Relaxed surfaces of Cu2In6O5Br5 (Pmmn)

Miller indices refer to the conventional cell with roughly a = 4.0 Å, b = 3.6 Å, c = 52.7 Å. A slab's termination, or an adsorbate's site, needn't be the most stable one. Unless it was free, the lattice is the bulk crystal's, which may come from another functional.

A (001) slab (10 Br, 4 Cu, 12 In and 10 O atoms), relaxed in r2SCAN with the first 26 atoms held:
36
Lattice="3.6388 0 0 0 4.0457 0 0 0 64.0222" pbc="T T F"
Br 1.819 2.023 13.084
Br 0 0 16.157
In 1.819 0 18.113
O 1.819 2.023 18.79
O 0 0 19.438
In 0 2.023 20.111
Br 1.819 2.023 22.071
Br 0 0 25.15
In 1.819 0 27.105
O 1.819 2.023 27.787
O 0 0 28.436
In 0 2.023 29.102
Br 1.819 2.023 31.081
In 0 0 34.458
Cu 1.819 2.023 34.87
Cu 1.819 0 36.496
Cu 0 2.023 36.512
Cu 0 0 38.139
In 1.819 2.023 38.551
Br 0 0 41.928
In 1.819 0 43.906
O 1.819 2.023 44.573
O 0 0 45.222
In 0 2.023 45.904
Br 1.819 2.023 47.859
Br 0 0 50.937
Br 0 0 7.171
In 1.819 0 9.128
O 1.819 2.023 9.803
O 0 0 10.451
In 0 2.023 11.126
In 1.819 0 52.897
O 1.819 2.023 53.571
O 0 0 54.219
In 0 2.023 54.895
Br 1.819 2.023 56.852
